Relaxed structures from a DFT study of these cases:
- tricarbonyl(cycloheptatriene)molybdenum adsorbed on a full inhibitor layer of 3-hexyne (bound by hexyne → C6H9* + ½ H2; 3.3 per nm²) on bare Mo(110)
- the reaction Mo(cht)(CO)3 → Mo(cht)(CO)2* + CO* (Mo(cht)(CO)3 = tricarbonyl(cycloheptatriene)molybdenum) at a full inhibitor layer of 3-hexyne (bound by hexyne → C6H9* + ½ H2; 3.3 per nm²) on bare Mo(110)
- tricarbonyl(cycloheptatriene)molybdenum adsorbed on a full inhibitor layer of 3-hexyne (bound by hexyne → C6H9* + ½ H2; 3.3 per nm²), less one molecule per cell, on bare Mo(110)
- the reaction Mo(cht)(CO)3 → Mo(cht)(CO)2* + CO* (Mo(cht)(CO)3 = tricarbonyl(cycloheptatriene)molybdenum) at a full inhibitor layer of 3-hexyne (bound by hexyne → C6H9* + ½ H2; 3.3 per nm²), less one molecule per cell, on bare Mo(110)

They can include metastable forms and reference structures, such as a clean host or a free molecule. Learned potentials proposed many of the starting structures, and made any amorphous part.

A slab (C40H53Mo89O3), relaxed in r2SCAN+rVV10 with the first 44 atoms held:
185
Lattice="12.9631 0 0 -6.1003 11.8623 0 0 0 30" pbc="T T F"
Mo 6.482 0 6
Mo 9.15 0.539 6
Mo 11.819 1.078 6
Mo 1.525 1.618 6
Mo 4.194 2.157 6
Mo 6.863 2.696 6
Mo 9.532 3.235 6
Mo -0.762 3.774 6
Mo 1.906 4.314 6
Mo 4.575 4.853 6
Mo 7.244 5.392 6
Mo -3.05 5.931 6
Mo -0.381 6.47 6
Mo 2.288 7.01 6
Mo 4.957 7.549 6
Mo 7.625 8.088 6
Mo -2.669 8.627 6
Mo 0 9.166 6
Mo 2.669 9.706 6
Mo 5.338 10.245 6
Mo -4.957 10.784 6
Mo -2.288 11.323 6
Mo 0 0 8.223
Mo 2.669 0.539 8.223
Mo 5.338 1.078 8.223
Mo 8.007 1.618 8.223
Mo 10.676 2.157 8.223
Mo 0.381 2.696 8.223
Mo 3.05 3.235 8.223
Mo 5.719 3.774 8.223
Mo 8.388 4.314 8.223
Mo -1.906 4.853 8.223
Mo 0.763 5.392 8.223
Mo 3.431 5.931 8.223
Mo 6.1 6.47 8.223
Mo 8.769 7.01 8.223
Mo -1.525 7.549 8.223
Mo 1.144 8.088 8.223
Mo 3.813 8.627 8.223
Mo 6.482 9.166 8.223
Mo -3.813 9.706 8.223
Mo -1.144 10.245 8.223
Mo 1.525 10.784 8.223
Mo 4.194 11.323 8.223
Mo 11.821 1.061 10.41
Mo 6.866 2.701 10.414
Mo 1.898 4.332 10.425
Mo -0.388 6.46 10.448
Mo 7.627 8.062 10.435
Mo -2.705 8.644 10.401
Mo 0.039 9.187 10.433
Mo 6.492 0.009 10.463
Mo 9.142 0.513 10.451
Mo 1.516 1.62 10.484
Mo 4.186 2.164 10.454
Mo 9.532 3.228 10.466
Mo -0.746 3.763 10.466
Mo 4.565 4.856 10.476
Mo 7.237 5.408 10.47
Mo 9.913 5.926 10.477
Mo 2.27 7.009 10.466
Mo 4.95 7.547 10.486
Mo 2.684 9.703 10.469
Mo 5.354 10.249 10.488
Mo -4.958 10.788 10.494
Mo -2.284 11.358 10.451
Mo -1.531 7.688 12.492
Mo -3.851 9.678 12.535
Mo -1.225 10.182 12.549
Mo 10.712 2.145 12.608
Mo 0.38 2.691 12.587
Mo 5.733 3.754 12.613
Mo 8.395 4.255 12.63
Mo 1.225 8.124 12.645
Mo 6.495 9.106 12.635
Mo 4.225 11.293 12.638
Mo 0.086 0.016 12.737
Mo 2.792 0.502 12.729
Mo 5.402 1.144 12.652
Mo 8.048 1.587 12.65
Mo 3.034 3.2 12.661
Mo 0.654 5.488 12.698
Mo 3.464 5.921 12.655
Mo 6.125 6.436 12.66
Mo 8.82 6.967 12.684
Mo 3.793 8.641 12.663
Mo -1.959 4.807 12.775
Mo 1.416 10.782 12.818
C -0.938 6.323 14.042
C 9.075 2.714 14.123
C -2.366 6.512 14.103
C -0.267 11.438 14.146
C 4.065 4.352 14.157
C 5.107 5.31 14.225
C 4.871 9.687 14.216
C 5.74 10.804 14.156
C -1.672 11.68 14.161
C 10.129 3.625 14.327
C 0.381 6.632 14.597
H 0.576 7.75 14.56
C 8.288 1.796 14.896
C 3.498 3.244 14.883
H 8.688 7.169 14.892
C 0.74 10.836 14.98
C 6.738 11.381 14.998
H 2.586 0.264 15.176
H 4.258 2.556 15.242
H 6.58 3.069 15.175
H 1.476 3.848 15.283
C -3.293 6.767 15.267
H 1.49 11.532 15.343
H 12.628 0.511 15.386
H 8.871 1.005 15.373
H 6.232 6.735 15.368
H 3.571 8.45 15.392
H 7.971 9.652 15.442
C -2.546 11.634 15.398
H -0.543 2.624 15.517
C 5.735 5.765 15.535
H -0.408 9.13 15.638
C 4.402 9.153 15.56
H -2.81 10.589 15.57
C 7.141 2.31 15.727
H 9.383 5.83 15.747
C 2.281 3.295 15.767
C 10.604 3.757 15.774
H 6.548 5.076 15.789
H -2.509 8.697 15.821
H -1.827 4.696 15.927
H 6.444 1.511 15.989
H 11.04 1.643 16.001
H 1.918 2.282 15.962
C 0.79 6.208 15.993
H 5.204 8.557 16.008
C 0.427 9.747 15.973
C 7.472 10.479 15.962
H 1.874 6.133 16.091
H 1.291 9.096 16.13
H 3.159 10.835 16.079
C 11.529 2.609 16.152
H 0.364 5.236 16.242
C -2.771 7.752 16.299
H 9.731 3.76 16.44
H 3.939 6.529 16.482
C 3.953 10.239 16.53
H -4.746 11.021 16.542
C 4.102 0.345 16.703
H 4.228 1.423 16.68
H 7.48 2.769 16.666
H 2.484 3.769 16.738
C 4.775 5.869 16.713
H 0.431 6.927 16.74
H 6.779 10.029 16.684
H -1.871 7.354 16.775
H 4.776 10.913 16.777
H -1.034 11.76 16.945
H 4.374 4.888 16.967
H 0.157 10.151 16.959
H -3.518 7.94 17.072
H -1.107 2.68 17.194
H 3.411 0.117 17.519
H 3.573 9.805 17.458
H 9.48 1.492 17.569
H 5.291 6.261 17.593
H 7.534 0.214 17.758
O 8.077 5.268 18.265
C 9.138 1.309 18.581
C 7.971 0.542 18.695
O 4.678 3.02 18.721
C 7.928 4.28 18.852
C 5.743 2.838 19.131
H 10.538 2.763 19.267
C 9.845 2.004 19.617
H 0.097 11.776 19.698
Mo 7.579 2.592 19.801
C 7.205 0.272 19.878
C 9.622 1.918 20.976
C 7.558 0.56 21.181
C 7.111 3.614 21.433
H 3.465 11.684 21.494
H 10.145 2.633 21.601
C 8.98 0.735 21.659
H 6.791 0.425 21.934
O 6.869 4.17 22.412
H 8.967 0.916 22.733

A slab (C40H53Mo89O3), relaxed in r2SCAN+rVV10 with the first 44 atoms held:
185
Lattice="12.9631 0 0 -6.1003 11.8623 0 0 0 30" pbc="T T F"
Mo 6.482 0 6
Mo 9.15 0.539 6
Mo 11.819 1.078 6
Mo 1.525 1.618 6
Mo 4.194 2.157 6
Mo 6.863 2.696 6
Mo 9.532 3.235 6
Mo -0.762 3.774 6
Mo 1.906 4.314 6
Mo 4.575 4.853 6
Mo 7.244 5.392 6
Mo -3.05 5.931 6
Mo -0.381 6.47 6
Mo 2.288 7.01 6
Mo 4.957 7.549 6
Mo 7.625 8.088 6
Mo -2.669 8.627 6
Mo 0 9.166 6
Mo 2.669 9.706 6
Mo 5.338 10.245 6
Mo -4.957 10.784 6
Mo -2.288 11.323 6
Mo 0 0 8.223
Mo 2.669 0.539 8.223
Mo 5.338 1.078 8.223
Mo 8.007 1.618 8.223
Mo 10.676 2.157 8.223
Mo 0.381 2.696 8.223
Mo 3.05 3.235 8.223
Mo 5.719 3.774 8.223
Mo 8.388 4.314 8.223
Mo -1.906 4.853 8.223
Mo 0.763 5.392 8.223
Mo 3.431 5.931 8.223
Mo 6.1 6.47 8.223
Mo 8.769 7.01 8.223
Mo -1.525 7.549 8.223
Mo 1.144 8.088 8.223
Mo 3.813 8.627 8.223
Mo 6.482 9.166 8.223
Mo -3.813 9.706 8.223
Mo -1.144 10.245 8.223
Mo 1.525 10.784 8.223
Mo 4.194 11.323 8.223
Mo 11.82 1.06 10.412
Mo 6.866 2.701 10.414
Mo 1.898 4.332 10.426
Mo -0.387 6.46 10.448
Mo 7.627 8.062 10.435
Mo -2.705 8.644 10.401
Mo 0.039 9.187 10.432
Mo 6.492 0.01 10.463
Mo 9.142 0.512 10.451
Mo 1.516 1.62 10.486
Mo 4.186 2.164 10.453
Mo 9.532 3.228 10.466
Mo -0.746 3.762 10.467
Mo 4.565 4.855 10.475
Mo 7.237 5.408 10.469
Mo 9.913 5.926 10.476
Mo 2.27 7.009 10.466
Mo 4.95 7.547 10.486
Mo 2.684 9.703 10.469
Mo 5.354 10.248 10.489
Mo -4.959 10.787 10.495
Mo -2.285 11.358 10.451
Mo -1.532 7.688 12.49
Mo -3.853 9.678 12.536
Mo -1.226 10.182 12.548
Mo 10.71 2.144 12.61
Mo 0.38 2.691 12.588
Mo 5.733 3.755 12.611
Mo 8.395 4.257 12.628
Mo 1.224 8.125 12.645
Mo 6.494 9.107 12.636
Mo 4.222 11.292 12.641
Mo 0.082 0.015 12.741
Mo 2.789 0.503 12.729
Mo 5.401 1.144 12.65
Mo 8.048 1.588 12.651
Mo 3.034 3.201 12.663
Mo 0.654 5.489 12.699
Mo 3.465 5.921 12.656
Mo 6.124 6.437 12.657
Mo 8.819 6.967 12.685
Mo 3.792 8.64 12.664
Mo -1.958 4.806 12.775
Mo 1.415 10.783 12.819
C -0.939 6.323 14.041
C 9.07 2.719 14.124
C -2.366 6.513 14.101
C -0.27 11.438 14.146
C 4.068 4.353 14.159
C 5.111 5.31 14.227
C 4.87 9.68 14.222
C 5.734 10.801 14.16
C -1.676 11.678 14.158
C 10.129 3.624 14.326
C 0.38 6.639 14.595
H 0.567 7.759 14.557
C 8.277 1.809 14.899
C 3.496 3.246 14.883
H 8.684 7.167 14.887
C 0.738 10.842 14.98
C 6.727 11.387 15.001
H 2.582 0.275 15.168
H 4.252 2.552 15.239
H 6.597 3.119 15.16
H 1.476 3.855 15.287
C -3.295 6.769 15.263
H 1.488 11.541 15.339
H 12.609 0.517 15.384
H 8.852 1.02 15.389
H 6.192 6.761 15.377
H 3.587 8.427 15.404
C -2.554 11.637 15.392
C 5.75 5.763 15.534
H 7.954 9.658 15.461
H -0.558 2.608 15.552
C 4.405 9.145 15.569
H -2.828 10.594 15.562
C 7.116 2.329 15.708
H 6.606 5.114 15.746
H 9.385 5.834 15.748
H -0.41 9.142 15.656
C 2.282 3.305 15.771
C 10.599 3.765 15.773
H -2.511 8.702 15.808
H 6.387 1.543 15.918
H -1.823 4.7 15.92
H 11.009 1.649 16.039
H 1.919 2.293 15.975
C 0.792 6.22 15.991
H 5.217 8.565 16.02
C 0.433 9.755 15.977
C 7.463 10.495 15.973
H 1.877 6.152 16.086
H 1.296 9.099 16.123
H 3.137 10.811 16.083
C 11.507 2.612 16.176
H 0.372 5.246 16.243
C -2.775 7.76 16.291
H 9.722 3.787 16.431
C 3.942 10.23 16.532
H -4.749 11.04 16.541
H 3.949 6.411 16.56
C 4.093 0.34 16.7
H 4.233 1.417 16.678
H 7.433 2.752 16.672
H 2.489 3.786 16.739
C 4.827 5.789 16.744
H 0.431 6.938 16.737
H 6.771 10.059 16.705
H -1.878 7.364 16.773
H 4.753 10.92 16.773
H -1.05 11.743 16.948
H 4.483 4.783 16.986
H 0.182 10.163 16.966
H -3.524 7.954 17.061
H -1.141 2.7 17.221
H 3.396 0.122 17.513
H 3.572 9.796 17.465
H 7.368 0.479 17.631
H 9.405 1.66 17.644
H 5.353 6.186 17.616
O 8.214 5.2 18.141
C 7.862 0.578 18.591
C 9.046 1.283 18.596
C 8.021 4.234 18.749
O 4.655 2.748 18.931
C 5.753 2.744 19.279
H 0.327 11.111 19.419
H 10.714 2.247 19.533
C 9.788 1.723 19.742
C 1.277 11.558 19.713
Mo 7.639 2.673 19.883
H 1.977 10.731 19.892
C 7.165 0.509 20.965
C 9.398 1.68 21.089
C 7.242 4.056 21.229
H 6.235 0.363 21.502
C 8.16 1.196 21.63
H 10.059 2.176 21.79
O 7.032 4.901 21.986
H 7.95 1.52 22.644

A slab (C40H53Mo89O3), relaxed in r2SCAN+rVV10 with the first 44 atoms held:
185
Lattice="12.9631 0 0 -6.1003 11.8623 0 0 0 30" pbc="T T F"
Mo 6.482 0 6
Mo 9.15 0.539 6
Mo 11.819 1.078 6
Mo 1.525 1.618 6
Mo 4.194 2.157 6
Mo 6.863 2.696 6
Mo 9.532 3.235 6
Mo -0.762 3.774 6
Mo 1.906 4.314 6
Mo 4.575 4.853 6
Mo 7.244 5.392 6
Mo -3.05 5.931 6
Mo -0.381 6.47 6
Mo 2.288 7.01 6
Mo 4.957 7.549 6
Mo 7.625 8.088 6
Mo -2.669 8.627 6
Mo 0 9.166 6
Mo 2.669 9.706 6
Mo 5.338 10.245 6
Mo -4.957 10.784 6
Mo -2.288 11.323 6
Mo 0 0 8.223
Mo 2.669 0.539 8.223
Mo 5.338 1.078 8.223
Mo 8.007 1.618 8.223
Mo 10.676 2.157 8.223
Mo 0.381 2.696 8.223
Mo 3.05 3.235 8.223
Mo 5.719 3.774 8.223
Mo 8.388 4.314 8.223
Mo -1.906 4.853 8.223
Mo 0.763 5.392 8.223
Mo 3.431 5.931 8.223
Mo 6.1 6.47 8.223
Mo 8.769 7.01 8.223
Mo -1.525 7.549 8.223
Mo 1.144 8.088 8.223
Mo 3.813 8.627 8.223
Mo 6.482 9.166 8.223
Mo -3.813 9.706 8.223
Mo -1.144 10.245 8.223
Mo 1.525 10.784 8.223
Mo 4.194 11.323 8.223
Mo 9.126 0.526 10.44
Mo 11.821 1.063 10.41
Mo 4.196 2.162 10.439
Mo 6.864 2.711 10.415
Mo 1.908 4.332 10.396
Mo -0.382 6.458 10.438
Mo 2.285 7.017 10.446
Mo -2.715 8.624 10.416
Mo 0.027 9.178 10.435
Mo 5.332 10.272 10.446
Mo 6.485 0.006 10.468
Mo 1.517 1.611 10.466
Mo 9.542 3.237 10.483
Mo -0.738 3.753 10.47
Mo 4.58 4.869 10.482
Mo 7.251 5.411 10.487
Mo -3.02 5.906 10.476
Mo 4.96 7.562 10.495
Mo 7.63 8.066 10.455
Mo 2.682 9.709 10.455
Mo -4.966 10.775 10.5
Mo -2.304 11.334 10.46
Mo -1.54 7.63 12.541
Mo -1.251 10.146 12.536
Mo 5.389 1.14 12.64
Mo 8.028 1.603 12.642
Mo 10.699 2.171 12.599
Mo 0.387 2.7 12.581
Mo 3.025 3.194 12.593
Mo 5.745 3.766 12.632
Mo 0.717 5.468 12.621
Mo 1.236 8.129 12.601
Mo -3.86 9.655 12.623
Mo 4.203 11.297 12.582
Mo 0.063 0.04 12.699
Mo 2.769 0.495 12.713
Mo 8.406 4.275 12.665
Mo 3.5 5.915 12.652
Mo 6.138 6.429 12.729
Mo 8.789 6.98 12.739
Mo 3.808 8.65 12.658
Mo 6.497 9.121 12.708
Mo -1.936 4.845 12.846
Mo 1.397 10.795 12.814
C 9.083 2.684 14.132
C 4.012 4.301 14.132
C -0.669 6.277 14.083
C 5.691 10.901 14.145
C -0.314 11.441 14.111
C -1.726 11.649 14.119
C 7.538 8.043 14.202
C 4.853 9.766 14.199
C 5.06 5.246 14.294
C -2.032 6.536 14.332
C 10.138 3.585 14.356
C 0.689 6.648 14.503
H 0.756 7.787 14.504
C 3.397 3.163 14.789
C 8.258 1.772 14.875
C 0.653 10.838 14.976
C 6.549 11.687 14.97
H 2.53 0.178 15.132
H 4.145 2.455 15.128
H 12.283 0.825 15.185
H 6.661 3.155 15.241
H 1.326 3.671 15.181
H 8.806 0.944 15.318
H 3.601 8.428 15.332
H 1.348 11.543 15.42
C -2.583 11.597 15.37
O 7.496 8.062 15.462
H -0.535 9.114 15.478
C 4.345 9.224 15.516
C 2.158 3.138 15.65
H 2.439 6.026 15.626
H -2.935 7.946 15.622
H -2.798 10.543 15.578
C 7.165 2.329 15.748
H -1.303 4.13 15.73
H 6.681 5.47 15.663
C 5.591 5.59 15.684
C -2.607 6.904 15.677
H -4.931 10.32 15.744
H 1.84 2.102 15.789
C 10.64 3.747 15.786
C 1.377 6.231 15.79
H 9.429 6.345 15.835
H 2.937 10.797 15.829
H 5.435 6.658 15.859
C 0.263 9.724 15.91
H 6.416 1.572 15.992
H 5.18 8.73 16.027
H 1.115 9.077 16.129
C -5.628 11.077 16.097
H 10.971 1.622 16.161
H 0.921 5.338 16.207
H 10.044 4.523 16.271
C 3.727 10.305 16.388
H 4.172 1.448 16.578
H 2.322 3.573 16.645
H 1.298 7.013 16.553
C 4.045 0.371 16.654
C 10.622 2.512 16.685
H 7.558 2.725 16.697
H 5.073 3.733 16.703
H 4.462 11.069 16.652
H -5.062 11.827 16.653
H 6.647 10.607 16.825
C 5.017 4.81 16.858
H -1.168 5.783 16.877
C -1.671 6.745 16.874
H -0.911 7.524 16.884
H -0.101 10.098 16.873
H -1.099 11.8 16.937
H 3.971 5.068 17.038
H 9.627 2.299 17.071
H 3.295 9.896 17.304
H 3.346 0.173 17.467
H 11.278 2.679 17.542
Mo 7.579 8.367 17.538
C -3.594 9.044 17.703
H 5.585 5.047 17.757
H -2.233 6.829 17.804
C 8.069 6.593 18.048
H 4.317 7.796 18.001
O -2.576 9.509 18.035
O 8.322 5.499 18.347
H 5.283 9.921 18.289
C 5.164 7.841 18.68
C 5.77 9.091 18.789
C 7.013 9.377 19.428
H 4.432 6.023 19.516
H 7.349 10.408 19.467
C 5.258 6.723 19.594
C 7.862 8.336 19.883
H -4.105 8.683 20.149
C 6.196 6.443 20.511
H 8.281 6.453 20.802
C 7.461 7.182 20.772
H 6.054 5.554 21.117
H 7.426 7.588 21.795

A slab (C40H53Mo89O3), relaxed in r2SCAN+rVV10 with the first 44 atoms held:
185
Lattice="12.9631 0 0 -6.1003 11.8623 0 0 0 30" pbc="T T F"
Mo 6.482 0 6
Mo 9.15 0.539 6
Mo 11.819 1.078 6
Mo 1.525 1.618 6
Mo 4.194 2.157 6
Mo 6.863 2.696 6
Mo 9.532 3.235 6
Mo -0.762 3.774 6
Mo 1.906 4.314 6
Mo 4.575 4.853 6
Mo 7.244 5.392 6
Mo -3.05 5.931 6
Mo -0.381 6.47 6
Mo 2.288 7.01 6
Mo 4.957 7.549 6
Mo 7.625 8.088 6
Mo -2.669 8.627 6
Mo 0 9.166 6
Mo 2.669 9.706 6
Mo 5.338 10.245 6
Mo -4.957 10.784 6
Mo -2.288 11.323 6
Mo 0 0 8.223
Mo 2.669 0.539 8.223
Mo 5.338 1.078 8.223
Mo 8.007 1.618 8.223
Mo 10.676 2.157 8.223
Mo 0.381 2.696 8.223
Mo 3.05 3.235 8.223
Mo 5.719 3.774 8.223
Mo 8.388 4.314 8.223
Mo -1.906 4.853 8.223
Mo 0.763 5.392 8.223
Mo 3.431 5.931 8.223
Mo 6.1 6.47 8.223
Mo 8.769 7.01 8.223
Mo -1.525 7.549 8.223
Mo 1.144 8.088 8.223
Mo 3.813 8.627 8.223
Mo 6.482 9.166 8.223
Mo -3.813 9.706 8.223
Mo -1.144 10.245 8.223
Mo 1.525 10.784 8.223
Mo 4.194 11.323 8.223
Mo 9.135 0.53 10.446
Mo 11.826 1.069 10.421
Mo 4.197 2.155 10.442
Mo 6.868 2.706 10.415
Mo 1.91 4.328 10.402
Mo -0.376 6.465 10.445
Mo 2.282 7.012 10.441
Mo 7.631 8.068 10.438
Mo -2.708 8.636 10.403
Mo 0.018 9.174 10.442
Mo 5.327 10.278 10.445
Mo 6.488 0.001 10.471
Mo 1.516 1.614 10.472
Mo 9.543 3.244 10.486
Mo -0.746 3.769 10.486
Mo 4.574 4.859 10.476
Mo 7.237 5.399 10.456
Mo -3.034 5.927 10.49
Mo 4.962 7.56 10.496
Mo 2.682 9.708 10.455
Mo -4.968 10.78 10.501
Mo -2.3 11.337 10.463
Mo 5.405 1.127 12.642
Mo 8.043 1.605 12.644
Mo 10.727 2.192 12.617
Mo 0.406 2.697 12.605
Mo 3.04 3.182 12.608
Mo 5.751 3.758 12.62
Mo 8.437 4.292 12.649
Mo 0.754 5.442 12.626
Mo 8.758 6.976 12.621
Mo -1.554 7.581 12.617
Mo 1.229 8.12 12.592
Mo 3.802 8.646 12.649
Mo -3.842 9.67 12.583
Mo -1.246 10.131 12.558
Mo 4.206 11.296 12.599
Mo 0.064 0.045 12.725
Mo 2.787 0.488 12.724
Mo 3.484 5.908 12.661
Mo 6.101 6.408 12.682
Mo 6.507 9.108 12.745
Mo -1.883 4.867 12.835
Mo 1.412 10.789 12.808
C 9.117 2.689 14.105
C 4.045 4.291 14.139
C 5.702 10.868 14.144
C -0.28 11.438 14.121
C -1.69 11.646 14.14
C -0.511 6.248 14.182
C 7.49 8.154 14.191
C 4.844 9.745 14.207
C 10.083 3.697 14.33
C 5.081 5.248 14.29
C 0.89 6.617 14.509
C -1.744 6.774 14.516
H 0.896 7.758 14.522
C 3.43 3.158 14.807
C 8.327 1.777 14.882
C 0.704 10.836 14.971
C 6.561 11.627 15.007
H 4.183 2.453 15.139
H 2.578 0.194 15.159
H 1.369 3.68 15.249
H 12.244 0.709 15.342
H 8.894 0.939 15.289
O 7.864 7.777 15.271
H 6.778 3.181 15.371
H 3.699 8.352 15.384
H 1.424 11.532 15.39
C -2.538 11.605 15.395
H -0.456 9.098 15.477
C 4.426 9.165 15.544
H 6.713 5.477 15.649
H 2.657 5.947 15.593
H -4.948 10.135 15.622
H -2.762 10.556 15.618
C 2.205 3.132 15.69
C 5.629 5.626 15.668
H 1.879 2.096 15.818
C 7.261 2.304 15.808
C 10.405 3.94 15.796
C 1.623 6.236 15.784
H 5.509 6.703 15.801
H -1.911 4.8 15.882
C -2.302 7.109 15.868
H -2.633 8.152 15.853
C 0.33 9.721 15.909
H 6.493 1.554 16.004
H -0.886 2.601 16.032
H -3.232 6.551 15.999
H 5.305 8.693 16
H 2.966 10.666 16.044
C -5.567 10.921 16.04
H 1.192 9.088 16.13
H 9.471 4.183 16.319
H 1.126 5.407 16.281
H 10.514 1.856 16.423
C 11.097 2.778 16.487
H 1.635 7.07 16.492
C 3.835 10.194 16.495
H 4.332 1.444 16.553
H -4.923 11.627 16.574
C 4.107 0.388 16.669
H 2.395 3.548 16.69
H 4.563 10.975 16.722
H 7.682 2.602 16.779
H 5.147 3.832 16.814
H 6.71 10.398 16.765
C 5.04 4.915 16.882
H -0.04 10.092 16.871
H 3.981 5.138 17.008
H -1.089 11.745 17.002
H -0.958 5.878 17.081
C -1.386 6.881 17.068
H -0.56 7.59 17.086
H 3.53 9.724 17.432
H 3.365 0.29 17.466
H 11.252 3.015 17.543
H 5.563 5.255 17.777
H -1.953 7.021 17.988
H 11.767 0.906 18.081
O -2.514 9.487 18.166
C -3.608 9.832 18.384
O 6.904 7.415 18.579
C 7.131 8.55 18.586
H 0.932 1.73 18.688
Mo 7.576 10.462 18.75
C 12.194 0.454 18.97
H 4.399 11.089 19.12
C 0.566 0.888 19.267
C 5.351 11.329 19.574
C 1.496 0.284 20.137
H 2.487 0.727 20.134
C 7.065 10.132 20.896
C 5.667 10.718 20.914
C -4.733 10.927 20.857
H 4.954 9.918 21.11
H -3.814 10.528 21.272
H 7.183 9.162 21.368
H 5.553 11.456 21.72

A slab (C30H45Mo88), relaxed in r2SCAN+rVV10 with the first 44 atoms held:
163
Lattice="12.9631 0 0 -6.1003 11.8623 0 0 0 25" pbc="T T F"
Mo 6.482 0 6
Mo 9.15 0.539 6
Mo 11.819 1.078 6
Mo 1.525 1.618 6
Mo 4.194 2.157 6
Mo 6.863 2.696 6
Mo 9.532 3.235 6
Mo -0.762 3.774 6
Mo 1.906 4.314 6
Mo 4.575 4.853 6
Mo 7.244 5.392 6
Mo -3.05 5.931 6
Mo -0.381 6.47 6
Mo 2.288 7.01 6
Mo 4.957 7.549 6
Mo 7.625 8.088 6
Mo -2.669 8.627 6
Mo 0 9.166 6
Mo 2.669 9.706 6
Mo 5.338 10.245 6
Mo -4.957 10.784 6
Mo -2.288 11.323 6
Mo 0 0 8.223
Mo 2.669 0.539 8.223
Mo 5.338 1.078 8.223
Mo 8.007 1.618 8.223
Mo 10.676 2.157 8.223
Mo 0.381 2.696 8.223
Mo 3.05 3.235 8.223
Mo 5.719 3.774 8.223
Mo 8.388 4.314 8.223
Mo -1.906 4.853 8.223
Mo 0.763 5.392 8.223
Mo 3.431 5.931 8.223
Mo 6.1 6.47 8.223
Mo 8.769 7.01 8.223
Mo -1.525 7.549 8.223
Mo 1.144 8.088 8.223
Mo 3.813 8.627 8.223
Mo 6.482 9.166 8.223
Mo -3.813 9.706 8.223
Mo -1.144 10.245 8.223
Mo 1.525 10.784 8.223
Mo 4.194 11.323 8.223
Mo 11.821 1.061 10.411
Mo 6.866 2.702 10.415
Mo 1.898 4.332 10.425
Mo -0.386 6.46 10.447
Mo 7.627 8.062 10.435
Mo -2.705 8.644 10.4
Mo 0.039 9.189 10.431
Mo 6.492 0.012 10.464
Mo 9.142 0.515 10.453
Mo 1.516 1.62 10.485
Mo 4.187 2.164 10.453
Mo 9.531 3.227 10.47
Mo -0.746 3.763 10.467
Mo 4.564 4.856 10.473
Mo 7.237 5.406 10.471
Mo 9.911 5.925 10.477
Mo 2.269 7.01 10.465
Mo 4.951 7.546 10.485
Mo 2.684 9.704 10.468
Mo 5.353 10.249 10.488
Mo -4.958 10.787 10.494
Mo -2.285 11.358 10.452
Mo -1.531 7.69 12.487
Mo -3.853 9.679 12.536
Mo -1.227 10.184 12.549
Mo 10.715 2.146 12.61
Mo 0.379 2.693 12.589
Mo 5.734 3.752 12.615
Mo 8.395 4.249 12.64
Mo 1.223 8.127 12.646
Mo 6.496 9.106 12.635
Mo 4.223 11.29 12.637
Mo 0.082 0.018 12.74
Mo 2.79 0.503 12.729
Mo 5.404 1.146 12.653
Mo 8.047 1.589 12.662
Mo 3.033 3.2 12.658
Mo 0.651 5.493 12.698
Mo 3.465 5.92 12.653
Mo 6.126 6.432 12.658
Mo 8.82 6.965 12.681
Mo 3.794 8.638 12.662
Mo -1.962 4.807 12.778
Mo 1.417 10.78 12.812
C -0.941 6.323 14.039
C 9.092 2.699 14.134
C -2.368 6.522 14.098
C -0.262 11.44 14.149
C 4.06 4.353 14.155
C 5.109 5.303 14.225
C 4.873 9.68 14.217
C 5.737 10.8 14.155
C -1.666 11.683 14.163
C 10.132 3.627 14.333
C 0.377 6.641 14.594
H 0.561 7.761 14.561
C 8.334 1.762 14.913
C 3.488 3.244 14.877
H 8.688 7.181 14.886
C 0.746 10.828 14.971
C 6.718 11.403 15
H 2.597 0.305 15.17
H 4.245 2.552 15.235
H 8.942 0.967 15.348
H 6.652 3.034 15.347
H 1.459 3.84 15.264
C -3.288 6.797 15.262
H 1.517 11.512 15.31
H 12.571 0.523 15.391
H 6.204 6.736 15.384
H 3.602 8.412 15.394
C -2.545 11.657 15.397
C 5.738 5.75 15.539
H 7.969 9.693 15.456
H -0.598 2.568 15.603
C 4.417 9.134 15.561
H -2.832 10.619 15.572
H -2.492 8.735 15.741
H -0.412 9.149 15.677
C 7.232 2.241 15.824
C 2.267 3.298 15.756
C 10.596 3.784 15.781
H 6.573 5.078 15.764
H 9.404 5.867 15.765
H -1.805 4.71 15.906
H 1.908 2.285 15.961
C 0.789 6.214 15.988
H 5.236 8.553 16.001
C 0.443 9.753 15.98
C 7.466 10.521 15.97
H 6.546 1.431 16.077
H 10.938 1.672 16.142
H 1.874 6.148 16.082
H 1.3 9.089 16.114
H 3.13 10.774 16.113
C 11.47 2.622 16.229
H 0.371 5.239 16.234
C -2.762 7.814 16.26
H 9.715 3.841 16.432
H 3.925 6.432 16.517
C 3.954 10.204 16.54
H -4.753 11.076 16.539
C 4.111 0.353 16.705
H 4.272 1.429 16.679
H 2.457 3.787 16.723
C 4.792 5.805 16.731
H 0.427 6.928 16.738
H 6.78 10.075 16.702
H 7.633 2.635 16.77
H -1.866 7.431 16.754
H 4.758 10.906 16.768
H 4.433 4.806 16.98
H -3.508 8.048 17.022
H 0.22 10.176 16.968
H -1.043 11.74 16.955
H -1.178 2.747 17.269
H 3.407 0.145 17.515
H 3.611 9.756 17.475
H 5.299 6.215 17.608
